Relaxed structures: amorphous Al38Sn35In27 oxide

A learned potential made each cell by melting and quenching, and DFT then relaxed it at 0 K.

A cell of the glass, with its volume free (Al14In10O62Sn13), relaxed in r2SCAN+rVV10:
99
Lattice="10.6142 0 0 0 10.6142 0 0 0 10.6142" pbc="T T T"
Al 2.905 5.167 0.025
O 2.802 8.43 0.059
O 9.432 2.553 0.339
Al 9.639 9.886 0.372
O 1.389 4.532 0.477
O 0.711 10.199 0.607
Al 8.104 3.807 0.777
O 9.088 8.236 0.759
In 4.015 2.257 0.906
O 2.05 1.836 1.122
O 9.221 5.304 1.212
O 6.464 9.52 1.166
O 6.542 4.696 1.377
O 5.427 1.033 1.48
O 3.431 5.982 1.535
Al 5.669 6.5 1.627
O 8.794 10.529 1.789
Al 7.835 8.886 1.994
Sn 2.861 8.007 2.058
O 7.357 7.125 2.239
O 4.832 8.108 2.241
O 3.141 10.027 2.175
Al 5.012 10.017 2.19
Sn 1.385 0.426 2.416
O 7.876 2.732 2.486
Al 8.912 6.233 2.634
O 0.003 2.032 2.677
Al 8.983 1.369 2.773
O 4.352 3.361 2.864
Sn 6.333 3.844 3.232
O 5.379 5.776 3.345
O 0.597 9.471 3.277
Sn 3.369 5.042 3.442
O 9.866 7.322 3.647
O 2.443 6.948 3.723
O 5.051 0.076 3.889
O 1.454 4.428 3.881
O 8.213 5.243 3.936
O 7.865 9.027 3.88
O 2.15 1.535 3.976
Al 0.843 2.781 4.058
Al 9.73 9.289 4.249
O 9.303 0.505 4.335
In 6.848 6.968 4.4
In 0.665 6.313 4.811
O 5.5 8.255 5.123
Sn 3.458 0.615 5.223
O 6.548 3.846 5.198
O 2.825 9.235 5.224
Sn 6.432 10.032 5.209
O 10.378 2.667 5.445
O 3.751 5.299 5.422
O 7.229 1.211 5.464
Al 8.966 1.56 5.77
In 3.78 7.376 5.829
O 4.079 2.457 5.851
Sn 8.275 4.778 5.988
O 10.159 9.018 6
O 10.141 5.413 6.303
O 7.369 6.496 6.396
O 4.898 0.013 6.535
O 1.714 7.12 6.533
O 1.896 0.592 6.591
Al 3.788 4.025 6.65
Sn 1.468 9.196 6.723
In 6.036 2.315 6.776
O 7.425 9.237 6.785
O 8.184 3.053 6.996
O 9.485 0.884 7.332
In 0.912 2.261 7.3
O 2.153 3.95 7.251
O 5.035 7.012 7.539
Al 6.69 7.792 7.637
O 5.204 4.009 7.719
Sn 9.131 9.538 7.853
In 0.99 5.512 8.015
O 3.111 9.185 8.148
Al 4.829 10.443 8.309
O 6.237 0.979 8.445
O 0.471 9.385 8.505
O 10.508 3.544 8.693
O 8.213 7.813 8.671
In 8.7 2.313 8.908
O 5.681 8.992 8.919
O 2.894 6.068 9.145
O 1.23 1.385 9.217
Sn 4.154 7.634 9.264
O 0.162 6.707 9.385
In 5.879 4.538 9.605
O 7.955 4.938 9.638
O 3.883 0.512 9.71
Sn 2.071 10.209 9.704
O 8.69 10.558 9.654
Sn 9.019 6.568 10.1
O 7.053 2.695 10.263
In 6.649 0.528 10.449
O 4.052 3.878 10.358
O 5.455 6.543 10.436
Sn 0.717 2.835 10.529

A cell of the glass, with its volume free (Al14In10O62Sn13), relaxed in r2SCAN+rVV10:
99
Lattice="10.6745 0 0 0 10.6745 0 0 0 10.6745" pbc="T T T"
O 8.938 2.799 0.057
O 2.359 5.27 0.35
O 8.169 10.145 0.413
Sn 6.109 10.353 0.477
O 0.993 2.803 0.775
O 3.87 2.763 0.786
O 2.941 7.872 0.917
O 5.745 8.472 1.046
Sn 7.061 6.934 1.138
O 4.2 10.666 1.131
In 9.851 4.305 1.214
Al 2.557 3.844 1.372
O 10.235 0.812 1.618
O 0.482 6.307 1.826
Al 3.445 1.434 1.949
Al 2.271 6.479 1.855
O 8.567 5.809 2.04
O 2.024 0.343 2.207
Sn 3.11 9.327 2.283
Sn 8.785 10.39 2.433
O 8.205 8.352 2.463
O 6.68 10.608 2.485
Al 0.768 1.83 2.567
O 6.704 3.588 2.613
O 3.018 5.09 2.647
O 2.344 2.71 2.835
O 6.064 6.675 2.895
Sn 9.888 7.289 2.899
O 10.379 3.379 3.029
Sn 6.403 1.816 3.29
O 2.266 7.695 3.306
O 4.431 1.454 3.401
O 8.381 1.417 3.506
O 10.292 9.321 3.465
In 6.364 8.548 3.777
O 4.391 9.193 3.917
In 6.762 5.133 4.018
O 0.371 1.232 4.261
In 3.159 3.979 4.374
Sn 9.52 2.577 4.671
Al 0.539 10.239 4.749
O 10.032 6.79 4.799
O 2.253 9.887 4.781
Al 2.87 8.178 4.926
O 5.092 4.401 4.994
O 7.608 9.775 4.993
In 3.875 0.479 5.243
O 6.066 1.507 5.267
O 8.055 4.08 5.331
O 7.173 7.232 5.484
O 2.075 5.201 5.741
Al 0.645 6.254 5.942
O 4.14 7.318 5.855
O 3.41 2.506 6.015
In 8.967 8.389 6.005
O 8.875 1.285 6.218
O 1.6 7.719 6.168
O 10.359 3.314 6.327
O 10.532 9.773 6.294
Sn 7.132 0.355 6.568
In 5.561 3.13 6.569
O 5.117 10.135 6.76
Al 8.882 4.478 6.864
In 5.88 8.093 6.902
O 10.085 5.767 7.135
O 2.615 0.311 7.229
Sn 3.372 5.969 7.201
Al 9.704 2.058 7.578
O 4.805 4.643 7.73
O 7.682 9.315 7.661
Sn 2.394 2.247 7.786
O 6.542 1.786 7.865
In 1.273 9.127 7.875
O 7.608 5.71 8.029
O 8.653 3.362 8.189
O 9.962 8.125 8.212
O 5.013 6.943 8.34
O 2.276 4.093 8.401
Al 4.116 10.502 8.357
O 0.546 1.898 8.517
O 2.075 6.647 8.564
O 8.832 0.963 8.924
O 3.993 1.616 8.943
Al 6.012 5.373 8.914
Sn 9.272 6.385 8.934
O 3.066 9.162 8.884
Sn 8.936 9.54 9.337
O 5.465 9.766 9.348
Al 7.602 2.459 9.415
Al 1.551 5.253 9.496
O 6.231 3.715 9.572
O 0.159 10.129 9.762
O 10.495 5.247 9.963
Al 5.006 2.55 10.122
In 4.346 7.925 10.066
O 8.392 7.59 10.285
Sn 10.433 1.427 10.379
O 5.821 6.119 10.525
O 6.384 1.567 10.639

A cell of the glass, with its volume free (Al14In10O62Sn13), relaxed in r2SCAN+rVV10:
99
Lattice="10.5792 0 0 0 10.5792 0 0 0 10.5792" pbc="T T T"
Al 6.911 10.216 0.107
Al 3.622 10.009 0.282
O 5.205 4.053 0.385
O 5.558 6.983 0.419
In 10.425 10.54 0.487
In 6.861 2.853 0.631
O 5.315 9.783 0.723
O 0.253 5.681 0.764
O 8.346 0.115 1.018
Al 8.951 5.208 1.168
O 0.086 8.574 1.336
O 3.442 5.825 1.44
O 2.47 0.033 1.485
Sn 2.271 2.041 1.588
Al 5.35 5.363 1.619
O 0.277 1.604 1.695
O 7.184 4.944 1.708
Al 1.732 5.313 1.683
Al 5.398 8.298 1.723
O 4.258 1.968 1.809
O 3.656 8.461 2.089
O 1.704 3.747 2.423
O 8.744 6.713 2.476
O 7.093 2.131 2.622
O 6.809 8.981 2.556
O 9.34 4.035 2.77
O 5.438 6.793 2.911
O 1.51 6.542 2.994
In 8.12 0.063 3.066
Al 3.436 6.957 3.074
Sn 10.366 7.631 3.156
O 5.471 4.175 3.251
Sn 2.787 9.83 3.417
Sn 5.261 1.849 3.482
Sn 7.559 4.239 3.631
In 0.171 2.704 3.697
O 0.869 9.218 3.849
O 2.041 1.165 3.936
Sn 7.222 7.548 3.879
O 4.622 10.562 3.998
O 3.283 5.524 4.139
O 8.896 8.823 4.184
O 9.59 0.874 4.348
O 3.272 8.137 4.494
Al 4.441 4.41 4.664
O 6.879 0.675 4.757
Al 1.608 5.663 4.841
O 7.756 5.9 4.929
O 10.497 6.406 4.87
O 4.24 2.71 4.986
O 1.309 3.926 5.159
O 6.995 3.27 5.349
O 6.013 8.382 5.335
Sn 10.471 9.889 5.484
Al 5.687 10.122 5.54
O 9.673 3.008 5.739
In 2.809 1.461 5.887
Sn 8.209 1.687 6.042
O 5.176 5.3 5.968
In 4.26 7.256 6.126
O 2.337 6.321 6.349
Sn 9.214 6.368 6.459
O 1.626 10.282 6.452
O 4.417 0.285 6.583
Al 0.472 3.528 6.74
O 9.908 8.35 6.682
O 9.347 0.275 6.943
Sn 6.344 4.21 7.179
O 6.794 10.46 7.153
O 1.95 2.595 7.389
O 0.152 5.229 7.35
O 7.748 7.421 7.461
O 8.211 4.933 7.668
O 7.58 2.532 7.84
O 4.936 2.825 7.895
Al 1.594 6.091 7.875
Sn 8.407 9.288 7.908
O 3.914 8.108 7.956
Sn 5.388 0.869 8.278
In 2.187 9.441 8.325
O 10.366 2.903 8.425
O 5.563 5.433 8.636
Al 8.806 3.568 8.719
O 0.984 7.49 8.7
Al 1.252 2.072 8.957
O 2.655 5.406 9.095
O 3.774 0.333 9.307
In 6.941 6.835 9.334
O 1.033 0.412 9.394
In 3.918 3.823 9.412
O 7.017 9.019 9.421
O 9.636 9.186 9.511
In 3.802 7.006 9.787
O 6.511 1.197 9.939
O 2.28 2.766 10.241
O 8.68 6.417 10.326
Sn 10.377 7.455 10.282
O 2.688 8.658 10.252
O 8.567 3.76 10.442
